Relaxed structures: Ia-3 Dy2O3(110) on R-3 Ba2BiSbO6(10-14)

2 cells of Dy2O3(110) on 3 of Ba2BiSbO6(10-14), with [001] along [3-2-1-1]; the film is strained by −0.6% and −1.0% in the plane and +0.8% along its normal. The learned potential PET-MAD placed the film on the substrate, for up to three pairs of terminations. DFT then relaxed up to 6 Å on each side of the interface, with the rest of the substrate held and the rest of the film rigid, and the same atoms of each slab alone.

The interface (36 Ba, 18 Bi, 80 Dy, 228 O and 18 Sb atoms), relaxed in r2SCAN+rVV10:
380
Lattice="6.0659 8.5422 0 -12.1319 8.5422 0 0 0 50.4" pbc="T T F"
O -5.33 4.128 7.079
O 0.736 4.127 7.079
O -7.76 8.415 7.103
O -1.694 8.415 7.103
O 4.372 8.415 7.103
O -5.33 12.67 7.079
Bi -3.491 4.116 7.946
Bi 2.575 4.116 7.946
Bi -3.491 12.658 7.946
Ba -0.309 1.986 8.071
Ba -6.43 6.211 8.108
Ba -0.364 6.211 8.108
Ba -6.375 10.528 8.071
Ba -0.309 10.528 8.071
Ba -6.43 14.754 8.108
Sb -9.206 8.392 8.329
Sb -3.14 8.392 8.329
Sb 2.926 8.392 8.329
O -9.432 10.375 8.323
O -3.366 10.375 8.323
O 2.7 10.375 8.323
O -3.215 6.399 8.352
O 2.851 6.398 8.352
O -3.215 14.941 8.352
O -11.082 8.336 8.902
O -5.016 8.336 8.902
O 1.05 8.336 8.902
O -1.263 3.992 9.622
O -7.329 12.534 9.622
O -1.263 12.534 9.622
O -4.406 4.204 9.926
O 1.66 4.204 9.926
O -4.406 12.746 9.926
O -8.178 8.436 9.988
O -2.112 8.436 9.988
O 3.954 8.436 9.988
Sb -0.008 4.117 11.109
O -6.267 6.109 11.117
O -0.201 6.109 11.117
Bi -6.111 8.407 11.148
Bi -0.045 8.407 11.148
Sb -6.074 12.659 11.109
Sb -0.008 12.659 11.109
O -6.267 14.651 11.117
Bi -6.111 16.949 11.148
O 0.227 2.135 11.19
Ba -3.036 6.146 11.173
Ba 3.03 6.146 11.173
Ba -9.134 10.631 11.166
Ba -3.068 10.631 11.166
Ba 2.998 10.631 11.166
O -5.839 10.677 11.19
O 0.227 10.677 11.19
Ba -3.036 14.688 11.173
O -1.538 3.924 12.396
O -7.604 12.466 12.396
O -1.538 12.466 12.396
O -10.349 8.226 12.598
O -4.283 8.226 12.598
O 1.783 8.226 12.598
O -4.816 4.332 12.681
O 1.25 4.332 12.681
O -4.816 12.874 12.681
O -7.561 8.635 12.883
O -1.495 8.635 12.883
O 4.571 8.635 12.883
Ba 0 2.033 14.134
Bi -3.033 4.162 14.143
Sb -9.099 8.433 14.143
Sb -3.033 8.433 14.143
Sb 3.033 8.433 14.143
O -9.387 10.41 14.123
O -3.321 10.41 14.123
O 2.745 10.41 14.123
Ba -6.066 10.575 14.134
Ba 0 10.575 14.134
Bi -9.099 12.704 14.143
Bi -3.033 12.704 14.143
Ba -6.066 6.291 14.152
Ba 0 6.291 14.152
O -8.811 6.456 14.163
O -2.745 6.456 14.163
O 3.321 6.456 14.163
Ba -6.066 14.833 14.152
O -10.637 8.231 15.403
O -4.571 8.231 15.403
O 1.495 8.231 15.403
O -1.25 3.991 15.605
O -7.316 12.534 15.605
O -1.25 12.534 15.605
O -7.849 8.64 15.688
O -1.783 8.64 15.688
O 4.283 8.64 15.688
O -4.528 4.4 15.89
O 1.538 4.4 15.89
O -4.528 12.942 15.89
O -6.354 6.175 17.13
O -0.288 6.175 17.13
Ba -3.033 6.34 17.141
Ba 3.033 6.34 17.141
O -6.354 14.717 17.13
Ba -3.033 14.883 17.141
O 0.288 2.221 17.17
Sb 0 4.198 17.15
Bi -6.066 8.469 17.15
Bi 0 8.469 17.15
Ba -9.099 10.598 17.159
Ba -3.033 10.598 17.159
Ba 3.033 10.598 17.159
O -5.778 10.764 17.17
O 0.288 10.764 17.17
Sb -6.066 12.741 17.15
Sb 0 12.741 17.15
Bi -6.066 17.012 17.15
O -1.538 3.996 18.41
O -7.604 12.539 18.41
O -1.538 12.539 18.41
O -10.349 8.299 18.612
O -4.283 8.299 18.612
O 1.783 8.299 18.612
O -4.816 4.405 18.695
O 1.25 4.405 18.695
O -4.816 12.947 18.695
O -7.561 8.708 18.897
O -1.495 8.708 18.897
O 4.571 8.708 18.897
Ba 0.027 2.017 20.024
Bi -2.984 4.148 20.009
O -2.784 6.437 19.96
O -8.816 6.508 20.046
Ba 0.1 6.574 20.037
O -9.367 10.497 19.966
O 2.869 10.517 19.971
Ba -6.161 15.032 20.019
O 3.142 6.497 20.112
Sb -3.031 8.44 20.155
Sb -9.099 8.536 20.171
Sb 3.04 8.518 20.195
Ba -0.007 10.554 20.186
Bi -9.012 12.719 20.155
Bi -3.115 12.877 20.205
Ba -6.118 6.352 20.311
Ba -6.023 10.443 20.26
O -3.311 10.424 20.263
O -0.883 4.337 21.18
O -10.793 8.381 21.368
O 1.451 8.538 21.369
O -4.495 8.132 21.544
O -7.067 12.758 21.467
O -1.683 8.443 21.595
O 4.412 8.437 21.6
O -7.852 8.724 21.652
O -0.287 12.525 21.726
O -4.574 13.785 21.726
O 2.016 3.86 22.347
Ba -2.543 6.178 22.684
O -0.366 2.258 22.757
Sb 0.193 4.18 22.765
O 0.493 6.126 22.758
Sb -5.763 12.993 23.019
O -6.557 6.194 23.112
Ba 3.141 6.418 23.115
O -5.366 11.142 23.094
Bi 0.155 0.302 23.186
Ba -2.981 10.11 23.217
Ba -9.088 6.9 23.38
Ba -8.224 10.85 23.439
Bi 0.318 8.374 23.495
O -2.399 12.701 23.661
Sb -0.43 12.721 23.684
Bi -5.547 7.823 23.881
O -0.287 10.666 23.857
O -10.179 9.41 24.007
Ba -3.193 2.519 24.141
O -4.607 4.599 24.079
O -7.349 13.269 24.077
O -1.079 4.428 24.158
O 2.27 8.58 24.154
O -3.59 7.493 24.439
O -4.881 13.993 24.456
O -5.878 6.799 25.843
O -0.034 8.081 25.797
Dy -3.469 12.52 25.797
O -0.868 12.584 25.786
O 1.769 3.628 26.034
O 3.322 6.457 25.957
O -9.061 7.754 26
Dy -0.439 3.663 26.12
Dy -3.862 5.787 26.091
Dy -10.046 9.958 26.149
O -2.96 10.424 26.122
Dy -6.736 14.161 26.116
O -0.208 1.524 26.228
Dy -0.675 10.272 26.158
O -7.86 10.418 26.207
O -2.611 3.985 26.348
O 1.456 10.461 26.33
Dy 2.249 8.335 26.407
Dy -7.077 8.419 26.621
O -5.457 12.441 26.588
Dy 2.274 5.134 27.57
O -2.86 7.104 27.562
O -5.89 15.56 27.599
Dy -6.848 5.208 27.705
O -3.009 13.472 27.708
O -0.07 5.005 27.757
Dy -0.636 7.188 27.883
O -5.626 9.425 27.942
O 3.469 9.427 27.946
Dy -6.715 11.382 27.938
Dy -3.618 2.889 27.992
O -4.684 4.962 28.01
Dy -9.769 7.087 27.979
O -7.714 13.382 28.015
Dy -3.436 9.238 28.069
Dy -0.448 0.547 28.224
O 1.594 7.241 28.226
O -1.112 9.386 28.174
O -10.261 9.261 28.252
O -7.494 7.225 28.38
Dy -3.423 5.986 29.59
O -1.092 12.685 29.643
Dy -6.503 14.437 29.592
O 1.935 4.154 29.653
O -7.728 10.302 29.718
O 1.382 10.347 29.709
O -2.579 3.844 29.797
Dy -0.38 4.256 29.847
Dy 2.603 8.478 29.849
O -5.637 12.316 29.786
Dy -3.445 12.743 29.826
O -0.095 2.038 29.906
Dy -6.434 8.502 29.903
O -3.102 10.562 29.89
O -1.251 6.425 29.951
O 4.78 7.917 30.018
O -4.26 7.982 29.98
O -4.338 14.866 30.009
Dy -9.904 10.494 30.086
Dy -0.801 10.481 30.096
O -7.348 7.146 31.399
O 1.751 7.146 31.399
Dy -3.824 3.016 31.472
O -4.423 5.261 31.486
Dy -6.857 11.559 31.472
O -7.456 13.803 31.486
O -10.502 8.973 31.641
O -1.403 8.973 31.641
Dy -0.609 0.741 31.72
Dy -6.673 5.013 31.719
Dy 2.426 5.013 31.719
Dy -3.642 9.283 31.72
O -5.88 9.594 31.801
O 3.219 9.594 31.801
O 0.176 4.764 31.953
Dy -9.522 7.009 31.967
Dy -0.423 7.009 31.967
O -9.033 11.423 32.04
O 0.066 11.423 32.04
O -2.857 13.306 31.953
O 0.057 2.073 33.443
Dy -6.486 8.085 33.355
Dy 2.613 8.085 33.355
O -2.976 10.616 33.443
O -2.98 3.654 33.451
O -4.17 7.997 33.517
O 4.929 7.997 33.517
O -6.013 12.196 33.451
Dy -3.841 5.799 33.602
Dy -9.901 10.086 33.605
Dy -0.802 10.086 33.605
Dy -6.875 14.341 33.602
O -1.653 6.229 33.688
O -4.686 14.771 33.688
O -6.157 5.891 33.754
O 2.942 5.891 33.754
O -8.665 8.22 33.767
O 0.434 8.22 33.767
Dy -0.798 4.08 33.851
Dy -3.831 12.622 33.851
Dy -0.801 0.862 35.241
Dy -3.834 9.404 35.241
O -8.912 11.341 35.166
O 0.187 11.341 35.166
O -6.155 9.219 35.257
O 2.944 9.219 35.257
O 0.434 5.149 35.402
O -2.599 13.691 35.402
Dy -3.639 2.877 35.487
Dy -9.708 7.151 35.488
Dy -0.609 7.151 35.488
Dy -6.672 11.419 35.487
O -10.75 9.152 35.575
O -1.651 9.152 35.575
Dy -6.48 4.89 35.732
Dy 2.619 4.89 35.732
O -4.16 5.077 35.717
O -7.193 13.619 35.717
O -1.402 2.956 35.807
O -4.435 11.498 35.807
Dy -9.514 10.22 37.124
Dy -0.415 10.22 37.124
O -1.65 6.078 37.206
O -4.158 8.404 37.22
O 4.941 8.404 37.22
O -4.683 14.62 37.206
O -8.661 8.069 37.286
O 0.438 8.069 37.286
Dy -0.414 4.212 37.369
Dy -6.474 8.498 37.372
Dy 2.625 8.498 37.372
Dy -3.447 12.754 37.369
O 1.761 3.681 37.531
O -6.144 6.298 37.456
O 2.954 6.298 37.456
O -7.333 10.644 37.523
O 1.766 10.644 37.523
O -1.272 12.223 37.531
Dy -3.831 6.21 37.619
Dy -6.864 14.752 37.619
O -1.297 2.882 38.924
O -4.33 11.424 38.924
Dy -9.891 7.298 39.016
Dy -0.792 7.298 39.016
O -10.483 9.534 39.021
O -1.384 9.534 39.021
Dy -0.606 0.735 39.239
O -4.438 4.699 39.191
Dy -6.669 5.027 39.25
Dy 2.43 5.027 39.25
Dy -3.639 9.277 39.239
O -7.471 13.241 39.191
O 0.19 5.336 39.319
O -2.843 13.878 39.319
Dy -3.446 2.73 39.476
O -5.89 9.031 39.516
O 3.209 9.031 39.516
Dy -6.479 11.272 39.476
O -2.976 7.137 39.59
O -6.009 15.679 39.59
Dy -0.394 3.852 40.904
Dy -3.427 12.395 40.904
O 1.89 3.736 41.009
O -6.019 6.348 41.018
O 3.08 6.348 41.018
O -9.014 7.955 40.984
O 0.085 7.955 40.984
O -1.143 12.278 41.009
Dy -3.856 5.817 41.234
Dy -9.881 10.099 41.162
Dy -0.782 10.099 41.162
Dy -6.889 14.36 41.234
O -0.081 1.617 41.254
O -2.603 3.945 41.308
O -3.114 10.159 41.254
O -7.67 10.502 41.28
O 1.429 10.502 41.28
O -5.636 12.487 41.308
Dy -6.792 8.374 41.556
Dy 2.307 8.374 41.556
O -0.08 5.008 42.716
Dy -6.909 5.209 42.731
Dy 2.189 5.209 42.731
O -2.855 7.13 42.67
O -3.113 13.55 42.716
O -5.888 15.672 42.67
Dy -3.6 2.92 42.881
Dy -9.654 7.173 42.918
Dy -0.555 7.173 42.918
Dy -6.632 11.462 42.881
O -5.503 9.582 43.026
O 3.596 9.582 43.026
Dy -0.316 0.576 43.103
O -4.838 4.634 43.07
Dy -3.349 9.119 43.103
O -7.871 13.177 43.07
O -10.288 9.37 43.218
O -1.189 9.37 43.218
O -7.514 7.209 43.279
O 1.585 7.209 43.279

The strained slab of Ia-3 Dy2O3(110) alone (80 Dy and 120 O atoms), relaxed in r2SCAN+rVV10:
200
Lattice="6.0659 8.5422 0 -12.1319 8.5422 0 0 0 30.72" pbc="T T F"
Dy -0.415 3.682 6.738
O -5.87 6.486 6.723
O 3.229 6.486 6.723
O -9.157 7.918 6.706
O -0.058 7.918 6.706
Dy -3.448 12.224 6.738
O 1.773 3.678 6.778
O -1.26 12.22 6.778
O -2.578 4.046 6.929
Dy -9.931 10.019 6.95
Dy -0.832 10.019 6.95
O -5.611 12.588 6.929
O -0.123 1.642 7.049
Dy -3.869 5.789 6.98
O -3.156 10.184 7.049
Dy -6.902 14.332 6.98
O -7.832 10.38 7.118
O 1.266 10.38 7.118
Dy -7.008 8.304 7.15
Dy 2.091 8.304 7.15
Dy -6.867 5.112 8.343
Dy 2.232 5.112 8.343
O -2.887 7.055 8.359
O -5.92 15.597 8.359
O -0.111 4.898 8.48
O -3.144 13.44 8.48
Dy -3.61 2.83 8.603
O -5.657 9.369 8.634
O 3.442 9.369 8.634
Dy -6.643 11.372 8.603
O -4.666 4.87 8.748
Dy -9.743 7.114 8.674
Dy -0.644 7.114 8.674
O -7.699 13.412 8.748
Dy -0.459 0.598 8.967
O -7.521 7.223 8.997
O 1.578 7.223 8.997
Dy -3.491 9.14 8.967
O -10.261 9.304 8.979
O -1.162 9.304 8.979
O 1.923 4.143 10.401
Dy -3.452 5.912 10.37
O -7.712 10.351 10.418
O 1.387 10.351 10.418
O -1.109 12.685 10.401
Dy -6.485 14.454 10.37
O -2.597 3.789 10.508
O -5.63 12.331 10.508
Dy -0.409 4.21 10.602
Dy -6.502 8.482 10.589
Dy 2.596 8.482 10.589
Dy -3.442 12.753 10.602
O -0.09 2.019 10.675
O -1.3 6.357 10.742
O -3.123 10.562 10.675
O -4.333 14.899 10.742
O -4.326 7.926 10.759
O 4.773 7.926 10.759
Dy -9.893 10.489 10.833
Dy -0.794 10.489 10.833
O -7.356 7.133 12.144
O 1.743 7.133 12.144
Dy -3.832 3.004 12.217
O -4.431 5.248 12.231
Dy -6.865 11.546 12.217
O -7.464 13.79 12.231
O -10.51 8.961 12.386
O -1.411 8.961 12.386
Dy -0.616 0.728 12.465
Dy -6.681 5 12.464
Dy 2.418 5 12.464
Dy -3.649 9.271 12.465
O -5.887 9.581 12.546
O 3.212 9.581 12.546
O 0.168 4.752 12.698
Dy -9.53 6.997 12.712
Dy -0.431 6.997 12.712
O -2.865 13.294 12.698
O -9.04 11.41 12.785
O 0.059 11.41 12.785
Dy -6.494 8.073 14.1
Dy 2.605 8.073 14.1
O 0.049 2.061 14.188
O -2.988 3.641 14.196
O -2.984 10.603 14.188
O -6.021 12.184 14.196
Dy -3.849 5.786 14.347
O -4.178 7.984 14.262
O 4.921 7.984 14.262
Dy -6.882 14.329 14.347
O -1.661 6.216 14.432
Dy -9.909 10.073 14.35
Dy -0.81 10.073 14.35
O -4.694 14.758 14.432
O -6.165 5.879 14.499
O 2.934 5.879 14.499
O -8.673 8.207 14.512
O 0.426 8.207 14.512
Dy -0.806 4.067 14.596
Dy -3.839 12.609 14.596
O -8.919 11.328 15.911
O 0.179 11.328 15.911
Dy -0.809 0.85 15.986
O -6.162 9.206 16.002
O 2.937 9.206 16.002
Dy -3.842 9.392 15.986
O 0.426 5.136 16.147
O -2.607 13.678 16.147
Dy -3.647 2.864 16.232
Dy -9.716 7.138 16.233
Dy -0.617 7.138 16.233
Dy -6.68 11.406 16.232
O -10.758 9.14 16.319
O -1.659 9.14 16.319
Dy -6.487 4.877 16.477
Dy 2.611 4.877 16.477
O -4.167 5.065 16.462
O -7.2 13.607 16.462
O -1.409 2.944 16.552
O -4.442 11.486 16.552
Dy -9.522 10.207 17.869
Dy -0.423 10.207 17.869
O -1.658 6.065 17.951
O -8.669 8.056 18.031
O 0.43 8.056 18.031
O -4.166 8.392 17.965
O 4.933 8.392 17.965
O -4.691 14.607 17.951
Dy -0.422 4.2 18.114
Dy -6.482 8.485 18.117
Dy 2.617 8.485 18.117
Dy -3.455 12.742 18.114
O -6.152 6.285 18.201
O 2.947 6.285 18.201
O 1.753 3.668 18.276
O -7.341 10.632 18.268
O 1.758 10.632 18.268
O -1.28 12.21 18.276
Dy -3.839 6.198 18.364
Dy -6.872 14.74 18.364
O -1.305 2.869 19.669
O -4.338 11.411 19.669
Dy -9.899 7.285 19.761
Dy -0.8 7.285 19.761
O -10.491 9.522 19.767
O -1.392 9.522 19.767
O -4.445 4.687 19.936
O -7.478 13.229 19.936
Dy -0.614 0.723 19.984
Dy -6.677 5.014 19.995
Dy 2.422 5.014 19.995
Dy -3.647 9.265 19.984
O 0.182 5.323 20.064
O -2.851 13.865 20.064
Dy -3.454 2.717 20.221
Dy -6.487 11.259 20.221
O -2.984 7.124 20.335
O -5.898 9.019 20.261
O 3.201 9.019 20.261
O -6.017 15.666 20.335
Dy -0.401 3.84 21.648
Dy -3.435 12.382 21.648
O -9.022 7.943 21.729
O 0.077 7.943 21.729
O 1.882 3.723 21.754
O -6.027 6.336 21.763
O 3.072 6.336 21.763
O -1.151 12.266 21.754
Dy -9.889 10.086 21.907
Dy -0.79 10.086 21.907
O -0.088 1.604 21.999
Dy -3.864 5.805 21.979
O -3.121 10.147 21.999
O -7.677 10.489 22.025
O 1.422 10.489 22.025
Dy -6.896 14.347 21.979
O -2.611 3.933 22.053
O -5.644 12.475 22.053
Dy -6.8 8.361 22.301
Dy 2.299 8.361 22.301
O -2.863 7.118 23.415
O -5.896 15.66 23.415
O -0.088 4.995 23.461
Dy -6.917 5.197 23.476
Dy 2.182 5.197 23.476
O -3.121 13.537 23.461
Dy -3.607 2.907 23.625
Dy -6.64 11.449 23.625
Dy -9.661 7.16 23.663
Dy -0.562 7.16 23.663
Dy -0.324 0.564 23.848
O -4.846 4.622 23.815
Dy -3.357 9.106 23.848
O -5.511 9.569 23.771
O 3.588 9.569 23.771
O -7.879 13.164 23.815
O -7.522 7.197 24.024
O 1.577 7.197 24.024
O -10.296 9.358 23.963
O -1.197 9.358 23.963
